Relaxed crystal structures

BaZnFeF7 (P21/c), relaxed in r2SCAN+U:
{"group": "P2_1/c", "cell": {"a": 5.571, "b": 9.927, "c": 9.554, "beta": 92.83}, "sites": [["Ba", "4e", 0.2396, 0.1813, 0.0016], ["Zn", "4e", 0.2005, 0.6028, 0.8101], ["Fe", "4e", 0.3028, 0.6089, 0.1876], ["F", "4e", 0.024, 0.7094, 0.247], ["F", "4e", 0.1104, 0.5412, 0.6255], ["F", "4e", 0.134, 0.051, 0.6278], ["F", "4e", 0.2435, 0.6917, 0.001], ["F", "4e", 0.3862, 0.0572, 0.3783], ["F", "4e", 0.3904, 0.5405, 0.367], ["F", "4e", 0.4779, 0.7222, 0.7473]]}

ZnFe2F8 (P-4), relaxed in r2SCAN+U:
{"group": "P-4", "cell": {"a": 4.808, "c": 6.183}, "sites": [["Zn", "1a", 0, 0, 0], ["Fe", "2g", 0, 0.5, 0.3912], ["F", "4h", 0.1731, 0.2869, 0.1658], ["F", "4h", 0.2897, 0.7847, 0.3974]]}

FeF4 (P21212), relaxed in r2SCAN:
{"group": "P2_12_12", "cell": {"a": 4.792, "b": 4.6, "c": 5.555}, "sites": [["Fe", "2b", 0, 0.5, 0.3701], ["F", "4c", 0.1643, 0.2967, 0.1569], ["F", "4c", 0.3295, 0.7883, 0.3951]]}
